Relaxed surfaces of La3W2Li3O12 (Ia-3d)

Miller indices refer to the conventional cell with roughly a = 12.7 Å. A slab's termination, or an adsorbate's site, needn't be the most stable one. Unless it was free, the lattice is the bulk crystal's, which may come from another functional.

A (110) slab (24 La, 24 Li, 96 O and 16 W atoms), relaxed in r2SCAN with the first 84 atoms held:
160
Lattice="10.9475 0 0 -3.6492 10.3214 0 0 0 33.3324" pbc="T T F"
O 0.944 2.753 12.104
O 0.881 7.568 12.104
O 6.842 3.673 12.289
O 5.93 6.648 12.289
Li 4.561 0.645 12.695
La 4.561 4.516 12.695
La 8.211 5.806 12.695
Li -2.737 9.676 12.695
O 3.431 2.214 12.809
O -1.606 8.107 12.809
O 8.905 1.894 12.993
O 3.867 8.427 12.993
O 6.418 1.015 13.108
O 6.354 9.306 13.108
O 2.281 4.446 13.627
O -0.457 5.876 13.627
W 1.825 2.58 13.812
W 7.298 2.58 13.812
W 0 7.741 13.812
W 5.474 7.741 13.812
O 1.368 0.715 13.997
O 0.457 9.606 13.997
O 8.179 4.146 14.516
O 4.593 6.176 14.516
O 5.692 3.267 14.631
O 7.08 7.055 14.631
O 0.218 2.946 14.816
O 1.606 7.375 14.816
La 10.035 0.645 14.93
Li -0.912 4.516 14.93
Li 2.737 5.806 14.93
La 2.737 9.676 14.93
O 7.755 1.488 15.335
O 5.017 8.834 15.335
O 2.705 2.407 15.52
O -0.881 7.914 15.52
La 2.737 0 16.047
Li 4.561 2.58 16.047
La 6.386 5.161 16.047
Li -2.737 7.741 16.047
O 5.017 0.773 16.574
O -3.193 9.549 16.574
O -0.642 5.094 16.759
O 2.467 5.227 16.759
Li 8.211 1.935 17.164
La 0.912 3.225 17.164
La 0.912 7.096 17.164
Li 4.561 8.386 17.164
O 10.067 1.392 17.278
O 2.705 8.929 17.278
O 4.832 3.875 17.463
O 7.941 6.446 17.463
O 7.941 3.809 17.577
O 4.832 6.513 17.577
O 1.606 1.052 18.097
O 0.218 9.269 18.097
W 0 0 18.282
W 5.474 0 18.282
W -1.825 5.161 18.282
W 3.649 5.161 18.282
O 7.08 1.052 18.466
O 5.692 9.269 18.466
O 2.467 3.809 18.986
O -0.642 6.513 18.986
O -0.642 3.875 19.1
O 2.467 6.446 19.1
O 4.593 1.392 19.285
O -2.769 8.929 19.285
Li 2.737 1.935 19.399
La 6.386 3.225 19.399
La 6.386 7.096 19.399
Li -0.912 8.386 19.399
O 4.832 5.094 19.804
O 7.941 5.227 19.804
O 10.491 0.773 19.989
O 2.281 9.549 19.989
La 8.211 0 20.516
Li -0.912 2.58 20.516
La 0.912 5.161 20.516
Li 2.737 7.741 20.516
O 8.179 2.407 21.043
O 4.593 7.914 21.043
O 2.281 1.488 21.228
O -0.457 8.834 21.228
O 6.723 0.022 7.761
O 6.049 10.3 7.761
O -1.03 3.986 8.207
O 2.855 6.335 8.207
La 8.311 1.888 8.313
La 4.461 8.433 8.313
Li 0.738 3.364 8.374
Li 1.087 6.958 8.374
O 4.298 1.304 8.496
O -2.473 9.018 8.496
O 0.931 1.506 8.685
O 0.894 8.816 8.685
W 5.41 0.077 9.152
W -3.586 10.244 9.152
O 7.594 4.09 9.263
O 5.178 6.231 9.263
O 2.051 4.163 9.558
W 9.167 4.976 9.57
W 3.606 5.345 9.57
O -0.226 6.159 9.558
O 6.684 1.358 9.981
O 6.088 8.963 9.981
O 9.592 1.311 10.079
O 3.18 9.01 10.079
La 2.699 1.867 10.338
O 4.502 3.831 10.285
O 8.27 6.49 10.285
La -0.874 8.454 10.338
Li 6.344 3.19 10.422
Li 6.428 7.131 10.422
O 4.305 0.069 10.798
O -2.48 10.253 10.798
O -1.322 4.249 11.157
O 3.147 6.072 11.157
La 8.211 0 11.514
Li -0.845 2.391 11.572
Li 2.67 7.931 11.572
La 0.912 5.161 11.697
La 4.596 0.691 21.59
Li 4.598 4.497 21.61
Li 8.174 5.824 21.61
La -2.771 9.63 21.59
O 5.663 2.873 21.665
O 7.109 7.449 21.665
O 0.215 3.214 21.908
O 1.61 7.107 21.908
O 2.718 4.129 22.106
O -0.893 6.192 22.106
O 6.862 0.665 22.558
O 5.91 9.657 22.558
W 1.772 2.627 22.734
W 0.053 7.695 22.734
W 7.325 2.541 22.792
O 7.741 4.418 22.837
O 5.031 5.903 22.837
W 5.447 7.781 22.792
O 0.962 0.951 23.547
O 0.862 9.37 23.547
O 3.414 1.81 23.636
O -1.589 8.511 23.636
Li 9.972 0.783 23.666
Li 2.8 9.539 23.666
O 8.883 2.248 23.769
O 3.889 8.074 23.769
La -1.003 4.503 23.996
La 2.827 5.818 23.996
O 6.237 2.77 24.297
O 1.338 3.592 24.278
O 0.486 6.73 24.278
O 6.535 7.552 24.297
Li 4.425 3.018 24.605
Li 8.347 7.303 24.605
La 2.737 0 24.722
La 6.386 5.161 24.754
O 4.168 4.731 25.308
O 8.604 5.59 25.308

A (310) slab (36 La, 36 Li, 144 O and 24 W atoms), relaxed in r2SCAN with the first 90 atoms held:
240
Lattice="12.6411 0 0 -6.3206 19.9874 0 0 0 28.6258" pbc="T T F"
O -1.374 8.145 12.027
O 5.953 2.501 12.152
O 8.852 9.574 12.228
La 1.58 0.999 12.314
Li 4.74 0.999 12.314
La 7.901 0.999 12.314
Li 11.061 0.999 12.314
O 2.532 12.412 12.4
O -0.367 19.485 12.476
O 4.947 13.842 12.601
O 1.787 3.517 12.766
O 9.114 6.834 12.811
La 0 12.492 12.814
Li 6.321 12.492 12.814
O -1.374 14.538 12.833
Li -3.16 17.489 12.814
La 3.16 17.489 12.814
O 0.629 17.075 12.894
O -2.532 12.18 13.097
O 5.692 17.772 13.126
O 4.534 4.71 13.164
O 2.793 8.026 13.208
O -0.367 2.104 13.345
W 0 3.997 13.314
W 6.321 3.997 13.314
O 0.367 5.891 13.282
W -3.16 13.991 13.314
W 3.16 13.991 13.314
O 3.527 19.956 13.419
O 8.107 3.285 13.463
O 0.629 10.21 13.501
O -3.789 15.802 13.53
O 5.692 10.907 13.734
O 3.527 1.161 13.816
Li -3.16 10.493 13.813
La 3.16 10.493 13.813
O 7.694 13.444 13.794
Li 0 15.49 13.813
La 6.321 15.49 13.813
O 10.855 4.478 13.861
O 1.374 14.141 14.026
O 6.688 8.498 14.151
O 3.789 15.57 14.227
La -1.58 6.996 14.313
Li 1.58 6.996 14.313
La 4.74 6.996 14.313
Li 7.901 6.996 14.313
O -2.532 18.409 14.399
O 6.688 5.494 14.475
O -4.947 19.838 14.6
O 7.694 0.547 14.832
La 3.16 3.498 14.813
Li 9.481 3.498 14.813
O -1.787 9.513 14.765
O 3.527 12.83 14.81
La 0 18.488 14.813
Li 6.321 18.488 14.813
O 5.692 3.084 14.892
O 0.629 3.781 15.124
O 2.532 18.176 15.096
O 8.107 10.706 15.163
O -2.793 14.023 15.207
W 3.16 0 15.312
W 9.481 0 15.312
O 0.367 8.1 15.344
W 0 9.994 15.312
W 6.321 9.994 15.312
O -0.367 11.887 15.281
O 2.793 5.965 15.417
O 10.109 1.811 15.529
O 4.534 9.281 15.462
O -0.629 16.207 15.5
O 6.949 16.903 15.732
La 0 1.499 15.812
Li 6.321 1.499 15.812
O 9.114 7.157 15.815
La -3.16 16.49 15.812
Li 3.16 16.49 15.812
O 4.947 19.44 15.792
O 1.787 10.474 15.859
O 4.947 0.15 16.025
O 5.953 14.494 16.15
O 2.532 1.579 16.226
Li -1.58 12.992 16.312
La 1.58 12.992 16.312
Li 4.74 12.992 16.312
La 7.901 12.992 16.312
O 8.852 4.417 16.398
O 5.953 11.49 16.474
O -1.374 5.847 16.599
O 2.633 3.147 7.889
O 0.985 11.575 8.221
O 2.304 0.399 8.402
O 4.832 1.671 8.725
Li 9.612 5.468 8.842
O 7.992 11.758 8.758
La -0.049 0.547 8.921
O 11.194 2.652 8.858
La 3.116 5.491 8.865
O 10.05 0.373 8.988
Li 6.265 0.494 8.995
O -1.65 12.783 8.959
O 0.832 5.369 9.102
W 3.064 2.001 9.181
O 5.428 5.38 9.151
O 8.842 3.834 9.375
O -3.263 16.287 9.403
O 3.667 7.9 9.497
O 5.774 10.366 9.496
W -0.057 12.162 9.462
O 6.694 13.981 9.476
O 6.864 18.228 9.491
W 9.587 2.089 9.551
W 6.432 12.075 9.597
O 4.579 12.643 9.583
O 7.765 1.487 9.741
Li 0.142 3.661 9.668
La 6.084 3.482 9.829
La -3.162 18.556 9.763
O -0.619 18.928 9.753
O -2.692 9.256 9.872
Li 3.935 10.804 9.872
Li 3.232 18.773 9.904
O 1.192 2.055 10.064
Li -4.692 15.198 10.158
O 0.389 16.488 10.242
O 3.617 3.473 10.286
O 10.177 6.423 10.319
La 4.785 14.86 10.299
O 0.578 13.548 10.426
La -1.707 15.222 10.351
Li 6.155 6.461 10.611
O 7.766 7.696 10.662
La -3.203 11.411 10.67
O 4.474 17.488 10.698
La 0.138 6.497 10.82
O -0.513 11.041 10.819
Li 1.401 15.146 10.787
O 3.372 0.737 10.879
O 1.424 8.563 10.925
O 2.625 6.174 11.166
W 3.165 8.016 11.219
W 9.503 8.081 11.178
W -0.009 18.028 11.227
O 1.828 18.779 11.194
O 9.896 2.114 11.327
O 7.077 11.81 11.283
O 6.611 16.07 11.339
W 6.306 17.964 11.252
O 5.86 19.874 11.261
O -3.528 13.986 11.447
O -0.622 4.182 11.548
O -1.759 17.358 11.54
O 3.875 9.811 11.552
La 6.328 9.341 11.709
Li 3.143 4.49 11.802
La 9.414 4.724 11.846
O 6.921 4.911 11.778
Li 0.036 9.397 11.837
O 2.839 15.161 11.819
O -4.583 18.416 11.84
O 5.022 7.44 11.925
Li 0.062 4.625 16.648
La 6.357 4.615 16.643
Li 3.266 9.509 16.769
La 9.453 9.452 16.836
O 1.752 15.597 16.801
O 4.95 6.537 16.887
O 6.981 9.11 16.936
O -3.455 18.863 16.903
O -0.614 9.81 17.138
O 4.542 16.652 17.105
O 9.058 0.068 17.223
O 3.819 4.164 17.206
W 9.54 6.038 17.236
W 3.143 6.052 17.27
W 0.019 15.989 17.322
O 0.314 17.963 17.333
O -2.721 11.957 17.406
O -0.462 14.151 17.365
W 6.312 15.977 17.354
O 6.923 2.263 17.53
O 2.636 7.814 17.52
O -4.5 15.218 17.453
O -0.763 3.072 17.67
O 1.39 5.408 17.722
La 9.402 2.417 17.759
Li 3.037 2.444 17.896
Li 6.192 7.642 17.903
Li 1.215 10.28 17.893
O 3.333 13.227 17.85
O -1.83 16.6 17.946
Li -4.978 18.977 17.862
O 7.684 6.283 18.009
La 0 7.533 18.032
O 0.373 0.54 18.204
La -1.52 18.924 18.201
O 10.105 7.472 18.273
La 4.677 18.834 18.264
O 3.55 10.519 18.39
O 6.726 17.53 18.354
Li 1.689 18.836 18.453
O 1.113 11.94 18.714
Li -3.123 15.298 18.718
La 6.184 10.538 18.777
O 9.634 4.767 18.91
O 5.668 15.104 18.877
La 3.206 15.536 18.883
W -0.187 2.128 19.097
O 1.618 2.639 19.135
O 6.143 4.245 19.072
Li 4.353 4.259 19.052
O 8.794 10.271 19.118
O 0.526 15.799 19.128
W -3.091 11.984 19.18
O 7.769 12.607 19.165
O 6.49 0.316 19.346
O 10.818 1.238 19.343
W 6.332 2.126 19.259
O 3.435 5.94 19.282
O 3.055 17.761 19.265
O 0.998 8.989 19.39
O 4.543 2.237 19.459
O 5.5 8.575 19.521
W 3.096 12.096 19.525
O -2.524 13.763 19.566
La -0.106 13.568 19.731
Li 6.247 13.597 19.705
La 3.206 8.654 19.821
Li 0.033 10.455 19.87
O 4.869 12.323 19.943
Li -1.456 4.837 19.959
La 7.743 5.328 20.006
O -0.142 6.098 19.964
La 1.505 4.822 20.092
O -1.575 11.473 20.112
O 2.344 13.643 20.304
O 7.646 2.691 20.361
O -0.457 3.257 20.519
O 2.678 10.896 20.817

A (210) slab (48 La, 48 Li, 192 O and 32 W atoms), relaxed in r2SCAN with the first 130 atoms held:
320
Lattice="12.6411 0 0 0 28.2664 0 0 0 27.4595" pbc="T T F"
O 12.013 3.297 11.615
O 1.374 7.676 11.565
O 6.949 17.43 11.615
O 4.947 21.809 11.565
O 6.949 3.954 11.943
O 0.367 12.623 11.911
O 12.013 18.087 11.943
O 5.953 26.757 11.911
La 1.58 0 11.963
Li 4.74 0 11.963
La 7.901 0 11.963
Li 11.061 0 11.963
O 5.953 1.51 12.016
Li 3.16 3.533 11.963
La 9.481 3.533 11.963
W 3.16 7.067 11.963
W 9.481 7.067 11.963
O 12.013 10.179 11.984
Li 3.16 10.6 11.963
La 9.481 10.6 11.963
Li 1.58 14.133 11.963
La 4.74 14.133 11.963
Li 7.901 14.133 11.963
La 11.061 14.133 11.963
O 0.367 15.643 12.016
Li 3.16 17.667 11.963
La 9.481 17.667 11.963
W 3.16 21.2 11.963
W 9.481 21.2 11.963
O 6.949 24.312 11.984
Li 3.16 24.733 11.963
La 9.481 24.733 11.963
O 6.949 10.836 12.312
O 12.013 24.969 12.312
O 4.947 6.457 12.361
O 3.789 8.829 12.434
O 1.374 20.59 12.361
O 2.532 22.962 12.434
O 11.267 7.114 12.69
Li 0 8.48 12.67
La 6.321 8.48 12.67
O 7.694 21.247 12.69
La 0 22.613 12.67
Li 6.321 22.613 12.67
O 1.787 2.429 12.767
O 4.534 16.562 12.767
O 9.114 12.957 12.911
O 9.848 27.09 12.911
O 12.274 0.948 13.14
O 8.852 8.5 13.091
O 6.688 15.081 13.14
O 10.109 22.634 13.091
O 4.534 3.553 13.329
O 9.114 5.705 13.28
O 1.787 17.686 13.329
O 9.848 19.839 13.28
O 8.107 2.1 13.424
W 0 2.827 13.377
W 6.321 2.827 13.377
O 10.855 16.233 13.424
W 0 16.96 13.377
W 6.321 16.96 13.377
O 2.793 14.081 13.473
O 3.527 28.214 13.473
O 0.367 4.706 13.614
O 5.953 18.839 13.614
O 2.532 11.286 13.663
O 3.789 25.419 13.663
O 2.793 6.83 13.842
O 3.527 20.963 13.842
O 10.855 3.225 13.986
O 8.107 17.358 13.986
La 0 11.307 14.083
Li 6.321 11.307 14.083
O 4.947 12.673 14.064
Li 0 25.44 14.083
La 6.321 25.44 14.083
O 1.374 26.806 14.064
O 10.109 10.958 14.32
O 8.852 25.091 14.32
O 0.629 8.95 14.441
O 11.267 13.329 14.392
O 5.692 23.084 14.441
O 7.694 27.463 14.392
O 6.688 4.143 14.738
O 12.274 18.277 14.738
O 5.692 1.699 14.81
La 3.16 2.12 14.79
Li 9.481 2.12 14.79
Li 1.58 5.653 14.79
La 4.74 5.653 14.79
Li 7.901 5.653 14.79
La 11.061 5.653 14.79
O 6.688 7.163 14.842
La 3.16 9.187 14.79
Li 9.481 9.187 14.79
O 5.692 9.607 14.77
W 3.16 12.72 14.79
W 9.481 12.72 14.79
O 0.629 15.832 14.81
La 3.16 16.253 14.79
Li 9.481 16.253 14.79
La 1.58 19.786 14.79
Li 4.74 19.786 14.79
La 7.901 19.786 14.79
Li 11.061 19.786 14.79
O 12.274 21.296 14.842
La 3.16 23.32 14.79
Li 9.481 23.32 14.79
O 0.629 23.74 14.77
W 3.16 26.853 14.79
W 9.481 26.853 14.79
O 0.629 2.356 15.139
O 5.692 16.489 15.139
O 7.694 12.11 15.188
O 11.267 26.244 15.188
O 10.109 0.349 15.261
O 8.852 14.482 15.261
La 0 0 15.497
Li 6.321 0 15.497
O 1.374 12.767 15.516
Li 0 14.133 15.497
La 6.321 14.133 15.497
O 4.947 26.9 15.516
O 10.855 8.082 15.594
O 8.107 22.215 15.594
O 2.793 4.477 15.738
O 3.527 18.61 15.738
O 2.532 0.02 15.917
O 3.789 14.154 15.917
O 2.688 2.635 7.873
O 3.633 16.768 7.873
O 3.928 14.016 7.959
O 2.392 28.149 7.959
La 0.038 0.01 8.432
O 3.202 9.852 8.37
La 6.283 14.143 8.432
O 3.119 23.985 8.37
O 4.915 1.144 8.482
Li 0.012 14.051 8.489
O 1.406 15.277 8.482
Li 6.309 28.184 8.489
O 11.175 2.097 8.555
O 8.781 13.864 8.608
O 7.786 16.23 8.555
O 10.181 27.997 8.608
O 5.827 11.763 8.765
O 0.494 25.896 8.765
W 3.162 1.32 9.001
La 3.062 11.96 9.023
W 3.158 15.453 9.001
La 3.258 26.094 9.023
O 7.832 0.908 9.111
La 3.099 4.751 9.148
O 0.594 12.448 9.12
O 11.129 15.041 9.111
La 3.222 18.884 9.148
O 5.726 26.581 9.12
Li 10.199 4.585 9.162
Li 8.763 18.718 9.162
W 9.631 1.387 9.267
O 12.42 7.115 9.279
La 7.838 8.501 9.333
La 1.468 8.589 9.302
O 12.084 10.031 9.299
Li 9.401 12.205 9.263
W 9.331 15.52 9.267
O 6.541 21.248 9.279
La 11.123 22.635 9.333
La 4.853 22.722 9.302
O 6.878 24.164 9.299
Li 9.561 26.338 9.263
O 0.958 4.448 9.416
O 5.508 4.81 9.402
Li 4.381 8.861 9.409
O 5.362 18.581 9.416
O 0.813 18.943 9.402
Li 1.939 22.994 9.409
O 8.982 3.194 9.532
O 9.98 17.327 9.532
Li 11.268 8.428 9.595
Li 7.694 22.561 9.595
La 6.157 2.823 9.85
O 8.156 10.756 9.841
La 0.163 16.957 9.85
O 10.806 24.889 9.841
O 1.195 1.243 9.852
Li 0.208 2.843 9.863
O 5.125 15.376 9.852
Li 6.112 16.976 9.863
O 3.505 7.32 10.07
O 2.816 21.453 10.07
O 6.012 9.339 10.236
O 0.309 23.473 10.236
O 3.675 2.688 10.288
O 2.645 16.821 10.288
W 6.313 11.349 10.516
W 12.617 11.354 10.487
O 2.922 14.055 10.469
W 0.007 25.482 10.516
W 6.345 25.487 10.487
O 3.399 28.188 10.469
O 9.734 8.456 10.577
O 10.77 12.162 10.563
O 9.228 22.589 10.577
O 8.191 26.295 10.563
O 1.718 10.637 10.662
O 4.602 24.77 10.662
O 10.026 5.674 10.75
O 6.804 13.135 10.76
O 8.936 19.807 10.75
O 12.158 27.268 10.76
O 9.901 1.162 11.046
O 9.06 15.295 11.046
Li 6.16 5.591 11.099
La 0.09 5.665 11.072
O 7.66 7.054 11.128
O 4.578 11.593 11.094
Li 0.161 19.724 11.099
La 6.231 19.798 11.072
O 11.302 21.187 11.128
O 1.743 25.726 11.094
O 2.634 5.303 11.54
O 3.687 19.437 11.54
O 0.45 6.602 16.013
O 5.871 20.735 16.013
O 8.084 9.154 16.076
O 3.456 11.351 16.132
O 10.877 23.287 16.076
O 2.865 25.485 16.132
O 4.495 7.686 16.238
W 12.632 8.494 16.229
O 1.826 21.819 16.238
W 6.33 22.627 16.229
O 9.215 5.575 16.274
W 6.322 8.433 16.268
O 9.747 19.708 16.274
W -0.001 22.567 16.268
O 12.3 10.364 16.445
O 6.661 24.497 16.445
O 8.867 2.773 16.552
O 10.095 16.906 16.552
O 9.819 12.468 16.661
O 9.142 26.601 16.661
Li 0.048 2.908 16.921
O 11.434 4.318 16.888
O 1.796 8.89 16.901
Li 6.273 17.041 16.921
O 7.528 18.452 16.888
O 4.524 23.023 16.901
La 6.438 2.904 16.993
La 12.524 17.037 16.993
O 7.119 0.481 17.106
Li 4.903 11.213 17.139
O 11.843 14.614 17.106
Li 1.418 25.346 17.139
O 3.744 2.524 17.307
O 2.577 16.657 17.307
O 4.925 4.839 17.39
O 1.396 18.972 17.39
W 3.079 4.276 17.496
Li 3.095 7.567 17.52
O 5.928 9.814 17.479
La 7.997 11.106 17.529
W 3.241 18.409 17.496
Li 3.226 21.701 17.52
O 0.393 23.947 17.479
La 10.965 25.239 17.529
O 6.969 7.338 17.606
La 9.464 7.767 17.648
La 1.5 11.417 17.626
O 11.993 21.471 17.606
La 9.497 21.9 17.648
La 4.82 25.55 17.626
O 12.169 1.163 17.679
Li 10.957 11.104 17.691
O 5.739 12.743 17.722
O 6.792 15.297 17.679
Li 8.005 25.237 17.691
O 0.581 26.876 17.722
La 9.496 0.831 17.775
W 9.542 4.269 17.751
La 9.466 14.964 17.775
W 9.42 18.402 17.751
O 12.034 7.986 17.955
O 6.927 22.119 17.955
O 1.439 3.65 18.064
O 4.881 17.783 18.064
La 0.031 5.702 18.247
La 6.29 19.835 18.247
O 7.782 4.453 18.291
Li 6.397 5.741 18.259
O 2.608 5.904 18.27
O 11.18 18.586 18.291
Li 12.564 19.875 18.259
O 3.712 20.037 18.27
O 9.557 9.902 18.351
O 9.405 24.035 18.351
O 12.198 12.227 18.514
O 6.764 26.361 18.514
Li 3.913 1.096 18.611
Li 2.408 15.229 18.611
O 1.7 13.478 18.743
W 12.498 14.092 18.735
O 4.621 27.611 18.743
W 6.463 28.225 18.735
O 10.08 2.879 18.805
O 10.254 5.684 18.78
O 8.882 17.012 18.805
O 8.708 19.817 18.78
W 6.326 14.004 18.87
W 12.636 28.137 18.87
O 5.736 1.655 18.986
O 0.584 15.788 18.986
O 7.914 13.358 19.341
O 11.048 27.491 19.341
O 7.962 0.215 19.669
O 11 14.348 19.669
O 1.099 0.301 20.127
O 5.221 14.434 20.127
